Relaxed structures: Fm-3m K2SiF6(110) on Cmcm Sr2Ta2O7(010)

1 cell of K2SiF6(110) on 2 of Sr2Ta2O7(010), with [1-10] along [001]; the film is strained by +1.8% and +0.1% in the plane and −0.3% along its normal. The learned potential PET-MAD placed the film on the substrate, for up to three pairs of terminations. DFT then relaxed up to 6 Å on each side of the interface, with the rest of the substrate held and the rest of the film rigid, and the same atoms of each slab alone.

The interface (42 F, 14 K, 56 O, 7 Si, 16 Sr and 16 Ta atoms), relaxed in r2SCAN+rVV10:
151
Lattice="0 5.6893 0 -7.9098 0 0 0 0 60.48" pbc="T T F"
O -5.931 2.858 7.323
O -1.976 2.858 7.323
O -5.932 5.657 7.336
O -1.977 5.657 7.336
Sr -3.955 4.257 7.829
Sr 0 4.257 7.829
Ta -5.931 1.418 8.442
Ta -1.976 1.418 8.442
O -3.955 1.422 8.805
O 0 1.422 8.805
O -5.933 0.03 10.173
O -1.978 0.03 10.173
O -5.935 2.824 10.164
O -1.98 2.824 10.164
Sr -7.904 1.424 11.409
Sr -3.95 1.424 11.409
Ta -5.928 4.268 11.396
Ta -1.973 4.268 11.396
O -3.955 4.267 11.605
O 0 4.267 11.605
O -5.932 0 12.886
O -1.977 0 12.886
O -5.932 2.845 12.886
O -1.977 2.845 12.886
O -3.955 1.422 14.168
O 0 1.422 14.168
Sr -3.955 4.267 14.341
Sr 0 4.267 14.341
Ta -5.932 1.422 14.383
Ta -1.977 1.422 14.383
O -5.932 2.893 15.591
O -1.977 2.893 15.591
O -5.932 5.641 15.591
O -1.977 5.641 15.591
O -3.955 4.267 16.951
O 0 4.267 16.951
Ta -5.932 4.267 17.237
Ta -1.977 4.267 17.237
O -5.932 2.907 18.509
O -1.977 2.907 18.509
O -5.932 5.627 18.509
O -1.977 5.627 18.509
Sr -3.955 1.422 18.675
Sr 0 1.422 18.675
Sr -5.932 4.267 20.691
Sr -1.977 4.267 20.691
O -3.955 0.062 20.857
O 0 0.062 20.857
O -3.955 2.783 20.857
O 0 2.783 20.857
Ta -3.955 1.422 22.128
Ta 0 1.422 22.128
O -5.932 1.422 22.415
O -1.977 1.422 22.415
O -3.955 0.048 23.774
O 0 0.048 23.774
O -3.955 2.796 23.774
O 0 2.796 23.774
Sr -5.932 1.422 25.024
Sr -1.977 1.422 25.024
Ta -3.955 4.267 24.982
Ta 0 4.267 24.982
O -5.932 4.267 25.198
O -1.977 4.267 25.198
O -3.955 0 26.479
O 0 0 26.479
O -3.955 2.845 26.479
O 0 2.845 26.479
O -1.977 1.385 27.79
O -5.932 1.488 27.768
Sr -1.976 4.276 27.94
Ta -7.903 1.423 27.974
Ta -3.96 1.423 27.974
Sr -5.931 4.252 27.964
O -7.849 5.591 29.115
O -4.013 5.59 29.115
O -3.883 2.799 29.278
O -0.07 2.799 29.278
O -1.976 4.387 30.481
O -5.931 4.185 30.62
Ta -3.947 4.38 30.907
Ta -0.004 4.38 30.908
Sr -1.975 1.607 31.311
O -3.914 0.201 31.919
O -0.036 0.2 31.922
Sr -5.93 1.664 31.954
O -3.803 3.058 32.167
O -0.147 3.057 32.168
F -5.924 0.204 34.019
F -5.923 2.611 34.19
K -7.906 4.194 34.93
K -3.938 4.193 34.932
F -7.606 1.316 35.29
Si -5.92 1.31 35.323
F -4.233 1.318 35.283
F -5.917 0.023 36.4
F -5.916 2.439 36.558
F -1.964 2.948 36.621
F -1.964 5.34 36.634
F -3.649 4.136 37.845
Si -1.963 4.133 37.835
F -0.276 4.137 37.842
K -3.893 1.284 37.965
K -0.029 1.283 37.967
F -1.96 2.928 39.037
F -1.961 5.327 39.049
F -5.921 0.087 39.513
F -5.908 2.482 39.514
F -7.608 1.269 40.716
Si -5.915 1.284 40.717
F -4.223 1.3 40.717
K -7.88 4.126 40.717
K -3.952 4.131 40.719
F -5.923 0.085 41.919
F -5.907 2.481 41.923
F -1.966 2.932 42.299
F -1.953 5.327 42.301
K -7.907 1.287 43.505
K -3.925 1.281 43.503
F -3.653 4.114 43.503
Si -1.96 4.129 43.504
F -0.268 4.144 43.504
F -1.968 2.93 44.706
F -1.952 5.325 44.709
F -5.921 0.087 45.086
F -5.908 2.482 45.087
F -7.608 1.269 46.289
Si -5.915 1.284 46.29
F -4.223 1.3 46.29
K -7.88 4.126 46.29
K -3.952 4.131 46.292
F -5.923 0.085 47.493
F -5.907 2.481 47.496
F -1.96 2.928 47.959
F -1.964 5.331 47.964
K -7.888 1.282 49.114
K -3.95 1.283 49.115
F -3.655 4.125 49.149
F -0.27 4.131 49.149
Si -1.962 4.127 49.153
F -1.961 2.935 50.363
F -1.964 5.315 50.368
F -5.919 0.091 50.695
F -5.921 2.476 50.697
F -7.618 1.282 51.884
Si -5.921 1.283 51.939
F -4.225 1.284 51.89
K -7.763 4.128 51.867
K -4.081 4.127 51.871
F -5.923 0.054 53.076
F -5.924 2.51 53.077

The strained slab of Fm-3m K2SiF6(110) alone (42 F, 14 K and 7 Si atoms), relaxed in r2SCAN+rVV10:
63
Lattice="0 5.6893 0 -7.9098 0 0 0 0 33.6" pbc="T T F"
F -5.905 0.051 7.253
F -5.907 2.511 7.253
F -7.6 1.281 8.446
Si -5.904 1.281 8.387
F -4.208 1.282 8.444
K -7.743 4.126 8.446
K -4.066 4.125 8.445
F -5.903 0.086 9.633
F -5.904 2.477 9.632
F -1.946 2.932 9.954
F -1.948 5.318 9.954
K -7.876 1.281 11.191
K -3.928 1.281 11.189
F -3.641 4.125 11.168
Si -1.947 4.125 11.164
F -0.254 4.127 11.168
F -1.945 2.925 12.36
F -1.948 5.327 12.359
F -5.905 0.084 12.809
F -5.892 2.48 12.81
F -7.591 1.266 14.012
Si -5.899 1.282 14.013
F -4.206 1.297 14.013
K -7.863 4.123 14.012
K -3.936 4.129 14.014
F -5.906 0.083 15.215
F -5.891 2.478 15.219
F -1.95 2.929 15.595
F -1.937 5.324 15.597
K -7.891 1.284 16.801
K -3.908 1.278 16.799
F -3.636 4.111 16.799
Si -1.944 4.126 16.799
F -0.252 4.142 16.799
F -1.952 2.927 18.002
F -1.936 5.323 18.005
F -5.905 0.084 18.382
F -5.892 2.48 18.383
F -7.591 1.266 19.585
Si -5.899 1.282 19.586
F -4.206 1.297 19.586
K -7.863 4.123 19.586
K -3.936 4.129 19.588
F -5.906 0.083 20.788
F -5.891 2.478 20.792
F -1.944 2.926 21.255
F -1.948 5.329 21.26
K -7.872 1.28 22.41
K -3.933 1.28 22.411
F -3.639 4.122 22.445
Si -1.946 4.125 22.449
F -0.254 4.128 22.445
F -1.945 2.933 23.659
F -1.947 5.312 23.663
F -5.903 0.088 23.991
F -5.905 2.474 23.993
F -7.601 1.28 25.18
Si -5.905 1.28 25.235
F -4.209 1.282 25.186
K -7.746 4.125 25.163
K -4.064 4.124 25.167
F -5.907 0.051 26.372
F -5.907 2.508 26.373
